Relaxed structures from a DFT study of an adlayer of EtCp on Ni(111)

They can include metastable forms and reference structures, such as a clean host or a free molecule. Learned potentials proposed many of the starting structures, and made any amorphous part.

A slab (C14H18Ni100, net moment 61.4 μB), relaxed in rev-vdW-DF2 with the first 50 atoms held:
132
Lattice="12.3637 0 0 -6.1818 10.7072 0 0 0 25" pbc="T T F"
Ni 0 0 6
Ni 2.473 0 6
Ni 4.946 0 6
Ni 7.418 0 6
Ni 9.891 0 6
Ni -1.236 2.141 6
Ni 1.236 2.141 6
Ni 3.709 2.141 6
Ni 6.182 2.141 6
Ni 8.655 2.141 6
Ni -2.473 4.283 6
Ni 0 4.283 6
Ni 2.473 4.283 6
Ni 4.946 4.283 6
Ni 7.418 4.283 6
Ni -3.709 6.424 6
Ni -1.236 6.424 6
Ni 1.236 6.424 6
Ni 3.709 6.424 6
Ni 6.182 6.424 6
Ni -4.946 8.566 6
Ni -2.473 8.566 6
Ni 0 8.566 6
Ni 2.473 8.566 6
Ni 4.946 8.566 6
Ni 0 1.428 8.019
Ni 2.473 1.428 8.019
Ni 4.946 1.428 8.019
Ni 7.418 1.428 8.019
Ni 9.891 1.428 8.019
Ni -1.236 3.569 8.019
Ni 1.236 3.569 8.019
Ni 3.709 3.569 8.019
Ni 6.182 3.569 8.019
Ni 8.655 3.569 8.019
Ni -2.473 5.71 8.019
Ni 0 5.71 8.019
Ni 2.473 5.71 8.019
Ni 4.946 5.71 8.019
Ni 7.418 5.71 8.019
Ni -3.709 7.852 8.019
Ni -1.236 7.852 8.019
Ni 1.236 7.852 8.019
Ni 3.709 7.852 8.019
Ni 6.182 7.852 8.019
Ni -4.946 9.993 8.019
Ni -2.473 9.993 8.019
Ni 0 9.993 8.019
Ni 2.473 9.993 8.019
Ni 4.946 9.993 8.019
Ni 1.237 0.724 10.023
Ni 3.707 0.711 10.018
Ni 6.179 0.714 10.027
Ni 8.651 0.714 10.023
Ni 11.129 0.711 10.016
Ni 0.004 2.871 10.043
Ni 2.474 2.871 10.042
Ni 4.948 2.858 10.019
Ni 7.418 2.868 10.034
Ni 9.891 2.854 10.015
Ni -1.22 4.993 10.037
Ni 3.694 4.991 10.045
Ni 6.184 5.014 10.039
Ni 8.654 5.011 10.035
Ni 0.012 7.131 10.04
Ni 2.458 7.13 10.044
Ni 4.944 7.126 10.045
Ni -3.727 9.267 10.048
Ni -1.256 9.27 10.033
Ni 1.232 9.281 10.018
Ni 3.714 9.275 10.019
Ni 6.2 9.265 10.047
Ni 1.239 4.998 10.062
Ni -2.483 7.127 10.05
Ni 7.42 7.139 10.06
Ni -0.013 0.031 11.997
Ni 2.479 0.028 12.007
Ni 4.947 0.009 12.027
Ni 7.414 0.014 12.028
Ni 9.879 0.013 12.015
Ni 1.24 2.125 12.02
Ni 3.737 2.117 12.007
Ni 6.187 2.135 12.029
Ni 8.65 2.133 12.024
Ni 11.113 2.129 12.009
Ni 9.897 4.25 11.987
Ni 4.963 4.261 11.997
Ni 7.422 4.257 12.027
Ni -1.227 6.436 12
Ni 3.698 6.437 12.017
Ni -2.476 8.589 12.036
Ni -0.012 8.609 12.006
Ni 2.465 8.609 12.003
Ni 4.913 8.591 12
Ni -3.68 6.383 12.136
Ni 6.149 6.431 12.119
Ni 2.505 4.242 12.155
Ni -0.023 4.266 12.15
Ni 1.223 6.479 12.154
Ni -4.967 8.62 12.195
C 0.571 5.968 14.036
C 7.802 6.014 14.019
C 1.995 6.222 14.046
C 1.666 3.891 14.055
C 0.329 4.51 14.102
C 2.679 4.921 14.059
C 6.529 6.742 14.051
C -3.482 6.976 14.052
C 6.844 8.18 14.137
C -4.083 8.316 14.083
H -1.12 2.003 14.272
H 1.851 2.877 14.415
H 7.896 4.979 14.359
H -0.152 6.682 14.439
H 2.444 7.133 14.447
H 3.684 4.778 14.459
H -2.492 6.769 14.46
H 4.904 9.049 14.505
H -3.553 9.187 14.478
H 5.659 6.332 14.576
H 6.247 10.186 14.63
H -1.724 4.422 14.736
C 5.945 9.151 14.866
C -0.75 4.011 15.055
C -0.865 2.502 15.228
H 0.071 2.055 15.596
H 10.701 2.257 15.945
H -0.533 4.464 16.045
C 5.99 8.926 16.386
H 5.662 7.909 16.648
H 7.012 9.061 16.773
H 5.331 9.64 16.9

A slab (C14H18Ni100, net moment 61.4 μB), relaxed in rev-vdW-DF2 with the first 50 atoms held:
132
Lattice="12.3637 0 0 -6.1818 10.7072 0 0 0 25" pbc="T T F"
Ni 0 0 6
Ni 2.473 0 6
Ni 4.946 0 6
Ni 7.418 0 6
Ni 9.891 0 6
Ni -1.236 2.141 6
Ni 1.236 2.141 6
Ni 3.709 2.141 6
Ni 6.182 2.141 6
Ni 8.655 2.141 6
Ni -2.473 4.283 6
Ni 0 4.283 6
Ni 2.473 4.283 6
Ni 4.946 4.283 6
Ni 7.418 4.283 6
Ni -3.709 6.424 6
Ni -1.236 6.424 6
Ni 1.236 6.424 6
Ni 3.709 6.424 6
Ni 6.182 6.424 6
Ni -4.946 8.566 6
Ni -2.473 8.566 6
Ni 0 8.566 6
Ni 2.473 8.566 6
Ni 4.946 8.566 6
Ni 0 1.428 8.019
Ni 2.473 1.428 8.019
Ni 4.946 1.428 8.019
Ni 7.418 1.428 8.019
Ni 9.891 1.428 8.019
Ni -1.236 3.569 8.019
Ni 1.236 3.569 8.019
Ni 3.709 3.569 8.019
Ni 6.182 3.569 8.019
Ni 8.655 3.569 8.019
Ni -2.473 5.71 8.019
Ni 0 5.71 8.019
Ni 2.473 5.71 8.019
Ni 4.946 5.71 8.019
Ni 7.418 5.71 8.019
Ni -3.709 7.852 8.019
Ni -1.236 7.852 8.019
Ni 1.236 7.852 8.019
Ni 3.709 7.852 8.019
Ni 6.182 7.852 8.019
Ni -4.946 9.993 8.019
Ni -2.473 9.993 8.019
Ni 0 9.993 8.019
Ni 2.473 9.993 8.019
Ni 4.946 9.993 8.019
Ni 1.237 0.72 10.023
Ni 3.708 0.711 10.019
Ni 6.183 0.713 10.027
Ni 8.656 0.715 10.027
Ni 11.128 0.712 10.019
Ni 0.004 2.869 10.043
Ni 2.474 2.872 10.046
Ni 4.949 2.856 10.017
Ni 7.419 2.871 10.035
Ni 9.891 2.858 10.02
Ni -1.221 4.992 10.039
Ni 3.693 4.989 10.041
Ni 6.183 5.018 10.044
Ni 8.656 5.019 10.048
Ni 0.009 7.133 10.034
Ni 2.456 7.131 10.039
Ni 4.944 7.125 10.05
Ni -3.721 9.268 10.035
Ni -1.248 9.274 10.026
Ni 1.236 9.282 10.017
Ni 3.718 9.272 10.029
Ni 6.19 9.266 10.035
Ni 1.237 4.997 10.062
Ni -2.481 7.127 10.052
Ni 7.416 7.135 10.054
Ni 2.484 0.011 12.006
Ni 4.95 0.006 12.028
Ni 7.419 0.013 12.028
Ni 9.885 0.006 12.025
Ni 12.354 0.011 12
Ni 1.241 2.115 12.013
Ni 3.734 2.111 12.011
Ni 6.189 2.131 12.028
Ni 8.652 2.135 12.025
Ni 11.115 2.124 12.012
Ni 4.955 4.245 11.99
Ni 7.421 4.263 12.025
Ni 9.895 4.257 11.997
Ni -1.223 6.433 12.005
Ni 3.678 6.423 12.004
Ni -2.454 8.585 12.021
Ni -0.005 8.611 12.003
Ni 2.467 8.605 12.006
Ni 4.919 8.58 12.024
Ni 6.135 6.415 12.147
Ni 1.215 6.477 12.139
Ni -4.947 8.603 12.11
Ni 2.502 4.238 12.17
Ni -0.021 4.252 12.154
Ni -3.673 6.417 12.167
C 0.495 5.928 14.012
C 1.897 6.288 14.039
C -3.801 7.353 14.043
C 6.213 7.376 14.024
C 1.74 3.938 14.075
C 0.36 4.46 14.104
C 2.672 5.04 14.058
C 6.639 5.996 14.066
C 8.108 5.982 14.074
C 7.396 8.255 14.062
H -1.028 1.908 14.271
H -0.29 6.588 14.396
H 2.274 7.229 14.446
H -2.828 7.679 14.422
H 5.239 7.72 14.387
H 1.996 2.949 14.46
H 3.685 4.978 14.461
H 6.049 5.176 14.48
H 8.68 5.152 14.492
H -5.845 10.124 14.655
H -4.078 10.116 14.67
H -1.662 4.3 14.8
C -4.967 9.507 14.915
C -0.669 3.908 15.079
C -0.736 2.393 15.224
H 0.231 1.964 15.528
H 10.878 2.11 15.978
H -0.433 4.347 16.07
C -4.982 9.179 16.416
H -4.097 8.592 16.703
H 6.488 8.596 16.686
H -4.986 10.102 17.015

A slab (C21H27Ni100, net moment 59.9 μB), relaxed in rev-vdW-DF2 with the first 50 atoms held:
148
Lattice="12.3637 0 0 -6.1818 10.7072 0 0 0 25" pbc="T T F"
Ni 0 0 6
Ni 2.473 0 6
Ni 4.946 0 6
Ni 7.418 0 6
Ni 9.891 0 6
Ni -1.236 2.141 6
Ni 1.236 2.141 6
Ni 3.709 2.141 6
Ni 6.182 2.141 6
Ni 8.655 2.141 6
Ni -2.473 4.283 6
Ni 0 4.283 6
Ni 2.473 4.283 6
Ni 4.946 4.283 6
Ni 7.418 4.283 6
Ni -3.709 6.424 6
Ni -1.236 6.424 6
Ni 1.236 6.424 6
Ni 3.709 6.424 6
Ni 6.182 6.424 6
Ni -4.946 8.566 6
Ni -2.473 8.566 6
Ni 0 8.566 6
Ni 2.473 8.566 6
Ni 4.946 8.566 6
Ni 0 1.428 8.019
Ni 2.473 1.428 8.019
Ni 4.946 1.428 8.019
Ni 7.418 1.428 8.019
Ni 9.891 1.428 8.019
Ni -1.236 3.569 8.019
Ni 1.236 3.569 8.019
Ni 3.709 3.569 8.019
Ni 6.182 3.569 8.019
Ni 8.655 3.569 8.019
Ni -2.473 5.71 8.019
Ni 0 5.71 8.019
Ni 2.473 5.71 8.019
Ni 4.946 5.71 8.019
Ni 7.418 5.71 8.019
Ni -3.709 7.852 8.019
Ni -1.236 7.852 8.019
Ni 1.236 7.852 8.019
Ni 3.709 7.852 8.019
Ni 6.182 7.852 8.019
Ni -4.946 9.993 8.019
Ni -2.473 9.993 8.019
Ni 0 9.993 8.019
Ni 2.473 9.993 8.019
Ni 4.946 9.993 8.019
Ni 1.24 0.726 10.014
Ni 3.726 0.701 10.034
Ni 8.638 0.711 10.031
Ni 11.128 0.716 10.008
Ni 4.962 2.844 10.031
Ni 0.003 2.872 10.036
Ni 2.483 2.866 10.046
Ni 7.402 2.858 10.046
Ni 9.881 2.853 10.017
Ni -1.221 4.993 10.032
Ni 3.688 4.987 10.034
Ni 6.18 5.016 10.03
Ni 8.654 5.009 10.023
Ni -2.475 7.13 10.031
Ni 0.012 7.142 10.043
Ni 2.454 7.128 10.035
Ni -3.729 9.267 10.036
Ni -1.248 9.289 10.039
Ni 1.231 9.296 10.026
Ni 3.718 9.272 10.013
Ni 6.2 9.265 10.047
Ni 6.178 0.715 10.055
Ni 1.235 4.997 10.061
Ni 4.948 7.121 10.052
Ni 7.414 7.139 10.062
Ni -0.012 0.029 11.989
Ni 2.45 0.015 11.985
Ni 9.904 0.006 11.991
Ni 1.229 2.125 12.013
Ni 3.714 2.123 11.996
Ni 11.113 2.132 12.002
Ni 8.669 2.159 12.012
Ni 4.939 4.283 11.963
Ni 7.424 4.3 11.996
Ni 9.889 4.273 11.991
Ni -1.24 6.432 12.001
Ni 3.683 6.43 12.003
Ni -2.491 8.564 11.995
Ni -0.016 8.583 12
Ni 2.483 8.589 11.979
Ni 4.926 8.58 12.006
Ni 7.452 -0.001 12.119
Ni -0.036 4.26 12.147
Ni -3.678 6.409 12.101
Ni 6.193 2.183 12.166
Ni 2.488 4.246 12.164
Ni 6.144 6.41 12.169
Ni 1.217 6.471 12.159
Ni -4.956 8.612 12.208
Ni -1.264 10.682 12.161
C 0.517 5.936 14.029
C 7.001 6.004 14.042
C 8.347 6.589 14.038
C -0.356 10.307 14.036
C 7.159 0.227 14.071
C 4.808 0.629 14.073
C 6.914 1.682 14.05
C 5.492 1.93 14.074
C 1.656 3.882 14.061
C 0.305 4.474 14.099
C 2.647 4.933 14.068
C 1.936 6.22 14.054
C 6.036 7.077 14.093
C -4.193 8.045 14.084
C 6.762 8.36 14.151
H -1.072 1.943 14.292
H 7.662 2.387 14.425
H 1.855 2.871 14.424
H 6.806 4.988 14.396
H -0.235 6.626 14.423
H -0.517 9.29 14.405
H 3.808 0.49 14.49
H 5.034 2.834 14.48
H 3.655 4.822 14.473
H -3.18 6.101 14.547
H 5.029 6.972 14.506
H 2.368 7.134 14.466
H -3.414 8.716 14.458
H 5.196 9.787 14.533
H 9.214 0.171 14.681
H -1.746 4.351 14.724
H 2.239 9.304 14.682
H -5.536 10.436 14.683
C 6.209 9.549 14.902
C 2.086 10.368 14.934
C -0.765 3.967 15.057
C -0.851 2.458 15.249
H 0.089 2.039 15.641
H 10.709 2.204 15.958
H -0.564 4.437 16.042
C 6.162 9.295 16.416
C 1.794 10.518 16.435
H 7.852 0.869 16.71
H 5.518 8.434 16.655
H 0.87 9.989 16.714
H -5.198 9.083 16.815
H 5.761 10.174 16.944
H 2.618 10.104 17.035

A slab (C21H27Ni100, net moment 60.2 μB), relaxed in rev-vdW-DF2 with the first 50 atoms held:
148
Lattice="12.3637 0 0 -6.1818 10.7072 0 0 0 25" pbc="T T F"
Ni 0 0 6
Ni 2.473 0 6
Ni 4.946 0 6
Ni 7.418 0 6
Ni 9.891 0 6
Ni -1.236 2.141 6
Ni 1.236 2.141 6
Ni 3.709 2.141 6
Ni 6.182 2.141 6
Ni 8.655 2.141 6
Ni -2.473 4.283 6
Ni 0 4.283 6
Ni 2.473 4.283 6
Ni 4.946 4.283 6
Ni 7.418 4.283 6
Ni -3.709 6.424 6
Ni -1.236 6.424 6
Ni 1.236 6.424 6
Ni 3.709 6.424 6
Ni 6.182 6.424 6
Ni -4.946 8.566 6
Ni -2.473 8.566 6
Ni 0 8.566 6
Ni 2.473 8.566 6
Ni 4.946 8.566 6
Ni 0 1.428 8.019
Ni 2.473 1.428 8.019
Ni 4.946 1.428 8.019
Ni 7.418 1.428 8.019
Ni 9.891 1.428 8.019
Ni -1.236 3.569 8.019
Ni 1.236 3.569 8.019
Ni 3.709 3.569 8.019
Ni 6.182 3.569 8.019
Ni 8.655 3.569 8.019
Ni -2.473 5.71 8.019
Ni 0 5.71 8.019
Ni 2.473 5.71 8.019
Ni 4.946 5.71 8.019
Ni 7.418 5.71 8.019
Ni -3.709 7.852 8.019
Ni -1.236 7.852 8.019
Ni 1.236 7.852 8.019
Ni 3.709 7.852 8.019
Ni 6.182 7.852 8.019
Ni -4.946 9.993 8.019
Ni -2.473 9.993 8.019
Ni 0 9.993 8.019
Ni 2.473 9.993 8.019
Ni 4.946 9.993 8.019
Ni 1.227 0.702 10.042
Ni 6.166 0.705 10.038
Ni 8.654 0.699 10.04
Ni -0.021 2.842 10.038
Ni 9.909 2.843 10.047
Ni 2.456 2.862 10.046
Ni 4.939 2.876 10.035
Ni 7.424 2.85 10.006
Ni -1.237 5.013 10.014
Ni 1.245 4.985 10.028
Ni 6.158 4.987 10.04
Ni 8.655 4.998 10.005
Ni 2.485 7.127 10.029
Ni 4.931 7.14 10.04
Ni 7.412 7.136 10.006
Ni -2.467 7.159 10.031
Ni 0.007 7.15 10.041
Ni -3.692 9.281 10.025
Ni 1.222 9.268 10.039
Ni 3.71 9.292 10.028
Ni 6.18 9.295 10.033
Ni 3.724 0.726 10.05
Ni 11.129 0.715 10.065
Ni 3.705 4.99 10.064
Ni -1.231 9.286 10.055
Ni 2.481 0.009 11.991
Ni 7.41 0.007 12.011
Ni 1.206 2.133 12.001
Ni 3.702 2.177 12.013
Ni 6.208 2.161 11.978
Ni 8.632 2.158 11.995
Ni -2.487 4.319 11.999
Ni -0.041 4.299 11.984
Ni 7.45 4.29 11.987
Ni -1.244 6.413 12.021
Ni 1.236 6.408 11.99
Ni 6.209 6.438 11.992
Ni 8.652 6.418 11.993
Ni -4.932 8.542 11.977
Ni 2.488 8.556 11.982
Ni 4.956 8.556 12.008
Ni 2.412 4.276 12.148
Ni 3.727 6.44 12.135
Ni 0.03 8.529 12.149
Ni -2.495 8.559 12.12
Ni 3.676 10.701 12.115
Ni 4.938 0.049 12.169
Ni 11.09 2.187 12.215
Ni 5.006 4.285 12.197
Ni -6.153 10.669 12.156
C 2.894 3.709 14.045
C 2.528 5.108 14.043
C -0.874 8.15 14.026
C 5.366 10.293 14.034
C 10.23 0.233 14.053
C 0.202 0.613 14.071
C 10.456 1.687 14.147
C -0.484 1.913 14.114
C 4.363 3.636 14.075
C 4.893 4.979 14.138
C 3.754 5.914 14.065
C -2.189 8.814 14.071
C 0.173 9.146 14.064
C -1.901 10.262 14.058
C -0.47 10.468 14.067
H 2.264 2.912 14.444
H 1.567 5.487 14.4
H -0.746 7.124 14.383
H 5.523 9.267 14.378
H 3.571 0.285 14.458
H 1.204 0.46 14.476
H 6.202 0.651 14.467
H 8.466 2.46 14.453
H -0.024 2.815 14.524
H 4.899 2.772 14.477
H 6.538 6.317 14.51
H 1.17 8.971 14.475
H 6.959 4.608 14.608
H 3.787 6.873 14.596
H 3.202 10.475 14.571
H 9.751 3.651 14.663
H -3.417 7.175 14.711
H -4.26 8.722 14.659
C 9.486 2.598 14.863
C 6.169 5.335 14.864
C -3.3 8.25 14.936
C 9.474 2.334 16.377
C 5.964 5.374 16.386
C -3.029 8.45 16.435
H 9.169 1.3 16.599
H 5.206 6.12 16.669
H -2.091 7.959 16.736
H -2.944 9.519 16.685
H 10.472 2.491 16.812
H 5.63 4.395 16.763
H 8.769 3.011 16.882
H 6.904 5.634 16.896
H -3.845 8.025 17.039

A slab (C21H27Ni100, net moment 60 μB), relaxed in rev-vdW-DF2 with the first 50 atoms held:
148
Lattice="12.3637 0 0 -6.1818 10.7072 0 0 0 25" pbc="T T F"
Ni 0 0 6
Ni 2.473 0 6
Ni 4.946 0 6
Ni 7.418 0 6
Ni 9.891 0 6
Ni -1.236 2.141 6
Ni 1.236 2.141 6
Ni 3.709 2.141 6
Ni 6.182 2.141 6
Ni 8.655 2.141 6
Ni -2.473 4.283 6
Ni 0 4.283 6
Ni 2.473 4.283 6
Ni 4.946 4.283 6
Ni 7.418 4.283 6
Ni -3.709 6.424 6
Ni -1.236 6.424 6
Ni 1.236 6.424 6
Ni 3.709 6.424 6
Ni 6.182 6.424 6
Ni -4.946 8.566 6
Ni -2.473 8.566 6
Ni 0 8.566 6
Ni 2.473 8.566 6
Ni 4.946 8.566 6
Ni 0 1.428 8.019
Ni 2.473 1.428 8.019
Ni 4.946 1.428 8.019
Ni 7.418 1.428 8.019
Ni 9.891 1.428 8.019
Ni -1.236 3.569 8.019
Ni 1.236 3.569 8.019
Ni 3.709 3.569 8.019
Ni 6.182 3.569 8.019
Ni 8.655 3.569 8.019
Ni -2.473 5.71 8.019
Ni 0 5.71 8.019
Ni 2.473 5.71 8.019
Ni 4.946 5.71 8.019
Ni 7.418 5.71 8.019
Ni -3.709 7.852 8.019
Ni -1.236 7.852 8.019
Ni 1.236 7.852 8.019
Ni 3.709 7.852 8.019
Ni 6.182 7.852 8.019
Ni -4.946 9.993 8.019
Ni -2.473 9.993 8.019
Ni 0 9.993 8.019
Ni 2.473 9.993 8.019
Ni 4.946 9.993 8.019
Ni 1.239 0.727 10.015
Ni 3.725 0.701 10.034
Ni 8.636 0.711 10.03
Ni 11.128 0.716 10.007
Ni 4.963 2.848 10.035
Ni 0.005 2.872 10.037
Ni 2.485 2.864 10.044
Ni 7.404 2.859 10.043
Ni 9.882 2.85 10.014
Ni -1.216 4.991 10.029
Ni 3.692 4.988 10.036
Ni 6.184 5.015 10.026
Ni 8.658 5.012 10.027
Ni -2.479 7.126 10.041
Ni 0.015 7.14 10.043
Ni 2.456 7.128 10.037
Ni 4.944 7.126 10.043
Ni -3.727 9.268 10.037
Ni -1.254 9.287 10.047
Ni 1.227 9.296 10.025
Ni 3.712 9.277 10.007
Ni 6.2 9.267 10.045
Ni 6.176 0.716 10.056
Ni 1.24 4.997 10.061
Ni 7.422 7.14 10.063
Ni -0.017 0.035 11.994
Ni 2.445 0.017 11.984
Ni 9.9 0.011 11.99
Ni 1.233 2.127 12.017
Ni 3.722 2.121 11.996
Ni 11.117 2.132 12.002
Ni 8.673 2.154 12.012
Ni -2.459 4.259 11.982
Ni 4.958 4.3 11.973
Ni 7.434 4.299 11.995
Ni -1.227 6.424 11.992
Ni 3.697 6.439 12.015
Ni -2.503 8.556 12.009
Ni -0.016 8.578 11.997
Ni 2.48 8.592 11.977
Ni 4.916 8.59 11.993
Ni 2.501 4.241 12.148
Ni -3.677 6.385 12.148
Ni 6.151 6.44 12.124
Ni 1.264 10.702 12.119
Ni 6.202 2.191 12.159
Ni -0.025 4.265 12.152
Ni 1.226 6.47 12.166
Ni -4.978 8.621 12.204
Ni -1.266 10.681 12.166
C 6.945 1.655 14.039
C 1.651 3.86 14.047
C 0.603 5.961 14.046
C 7.844 6.033 14.032
C 2.032 6.182 14.048
C -0.421 10.334 14.045
C 7.123 0.193 14.071
C 4.793 0.702 14.068
C 5.536 1.97 14.068
C 0.327 4.507 14.103
C 2.687 4.868 14.056
C 6.55 6.726 14.057
C -3.466 7.022 14.057
C 6.827 8.172 14.142
C -4.103 8.346 14.089
H 11.169 2.042 14.282
H 7.725 2.328 14.409
H 1.81 2.838 14.4
H 7.968 5.004 14.381
H -0.627 9.33 14.429
H 3.786 0.614 14.481
H 5.126 2.894 14.48
H 3.69 4.715 14.458
H -0.106 6.682 14.464
H -2.468 6.84 14.461
H 2.511 7.076 14.453
H 4.866 8.989 14.494
H -3.601 9.229 14.493
H 5.691 6.296 14.586
H 6.176 10.163 14.624
H 9.176 0.035 14.682
H 2.113 9.214 14.701
H -1.719 4.474 14.757
C 5.901 9.121 14.864
C 2.021 10.288 14.94
C -0.754 4.034 15.067
C -0.914 2.528 15.237
H 0.014 2.051 15.59
H 10.658 2.305 15.97
H -0.516 4.477 16.057
C 5.939 8.905 16.385
C 1.735 10.471 16.438
H 7.858 0.831 16.702
H 5.624 7.885 16.652
H 0.779 10.003 16.721
H 6.955 9.058 16.779
H 5.266 9.613 16.892
H 2.53 10.013 17.046

A slab (C21H27Ni100, net moment 60.2 μB), relaxed in rev-vdW-DF2 with the first 50 atoms held:
148
Lattice="12.3637 0 0 -6.1818 10.7072 0 0 0 25" pbc="T T F"
Ni 0 0 6
Ni 2.473 0 6
Ni 4.946 0 6
Ni 7.418 0 6
Ni 9.891 0 6
Ni -1.236 2.141 6
Ni 1.236 2.141 6
Ni 3.709 2.141 6
Ni 6.182 2.141 6
Ni 8.655 2.141 6
Ni -2.473 4.283 6
Ni 0 4.283 6
Ni 2.473 4.283 6
Ni 4.946 4.283 6
Ni 7.418 4.283 6
Ni -3.709 6.424 6
Ni -1.236 6.424 6
Ni 1.236 6.424 6
Ni 3.709 6.424 6
Ni 6.182 6.424 6
Ni -4.946 8.566 6
Ni -2.473 8.566 6
Ni 0 8.566 6
Ni 2.473 8.566 6
Ni 4.946 8.566 6
Ni 0 1.428 8.019
Ni 2.473 1.428 8.019
Ni 4.946 1.428 8.019
Ni 7.418 1.428 8.019
Ni 9.891 1.428 8.019
Ni -1.236 3.569 8.019
Ni 1.236 3.569 8.019
Ni 3.709 3.569 8.019
Ni 6.182 3.569 8.019
Ni 8.655 3.569 8.019
Ni -2.473 5.71 8.019
Ni 0 5.71 8.019
Ni 2.473 5.71 8.019
Ni 4.946 5.71 8.019
Ni 7.418 5.71 8.019
Ni -3.709 7.852 8.019
Ni -1.236 7.852 8.019
Ni 1.236 7.852 8.019
Ni 3.709 7.852 8.019
Ni 6.182 7.852 8.019
Ni -4.946 9.993 8.019
Ni -2.473 9.993 8.019
Ni 0 9.993 8.019
Ni 2.473 9.993 8.019
Ni 4.946 9.993 8.019
Ni 1.234 0.736 10.037
Ni 3.719 0.705 10.018
Ni 6.192 0.702 10.036
Ni 8.641 0.701 10.024
Ni 11.119 0.726 10.04
Ni 2.453 2.845 10.048
Ni 9.902 2.846 10.025
Ni 4.945 2.855 10.01
Ni 7.417 2.866 10.014
Ni -1.224 4.987 10.026
Ni 1.226 5.004 10.041
Ni 3.704 4.996 10.009
Ni 6.187 5.014 10.031
Ni 8.662 5.008 10.045
Ni -2.489 7.126 10.035
Ni 4.963 7.138 10.026
Ni 0 7.157 10.035
Ni 2.473 7.159 10.04
Ni -3.729 9.273 10.034
Ni -1.238 9.267 10.044
Ni 3.701 9.266 10.046
Ni 6.195 9.291 10.046
Ni 0 2.852 10.063
Ni 7.422 7.143 10.056
Ni 1.234 9.274 10.056
Ni 0.001 0.032 12.006
Ni 2.498 0.017 11.985
Ni 4.931 0.01 12.025
Ni 3.746 2.139 12.001
Ni 8.623 2.142 11.977
Ni 6.174 2.156 12.004
Ni 2.503 4.297 11.995
Ni 4.946 4.268 11.996
Ni 7.412 4.26 12.015
Ni 9.892 4.261 11.995
Ni -1.23 6.407 11.974
Ni 1.251 6.426 12.013
Ni 3.725 6.405 11.981
Ni -2.502 8.564 11.997
Ni 4.958 8.573 11.998
Ni 3.703 10.7 11.991
Ni 7.418 0.027 12.119
Ni 11.074 2.134 12.146
Ni 0.024 4.305 12.119
Ni 6.16 6.404 12.119
Ni -0.051 8.559 12.139
Ni 1.293 2.143 12.211
Ni -3.682 6.382 12.16
Ni 2.512 8.55 12.182
Ni -4.96 8.607 12.164
C -1.187 3.062 14.027
C 7.841 6.016 14.039
C 6.691 8.064 14.043
C 0.049 9.559 14.013
C 0.611 1.548 14.098
C -0.855 1.656 14.061
C 1.175 2.877 14.145
C 0.058 3.838 14.054
C 6.488 6.603 14.07
C -3.538 7.072 14.068
C 1.842 8.037 14.073
C 0.378 8.151 14.058
C -4.256 8.355 14.067
C 2.39 9.374 14.067
C 1.286 10.357 14.07
H 10.221 3.469 14.37
H 8.025 5.003 14.409
H 5.93 8.751 14.427
H -0.905 9.967 14.363
H 1.124 0.673 14.505
H 10.852 0.884 14.467
H 2.866 4.166 14.481
H -2.535 6.958 14.483
H 2.357 7.166 14.482
H -0.273 7.38 14.477
H -3.822 9.269 14.477
H 3.375 9.616 14.476
H 0.112 4.799 14.579
H 6.679 1.544 14.701
H 8.439 1.475 14.672
H 3.217 2.448 14.662
H 5.329 4.91 14.702
H 4.438 6.433 14.687
C 7.539 0.892 14.936
C 2.454 3.216 14.873
C 5.414 5.985 14.942
C 7.552 0.553 16.435
C 2.227 3.339 16.387
C 5.703 6.171 16.439
H 1.507 4.138 16.62
H 6.658 5.701 16.719
H 5.764 7.238 16.703
H 2.243 10.641 16.696
H 0.466 10.703 16.722
H 1.834 2.399 16.805
H 3.172 3.573 16.902
H 7.593 1.47 17.042
H 4.908 5.716 17.049
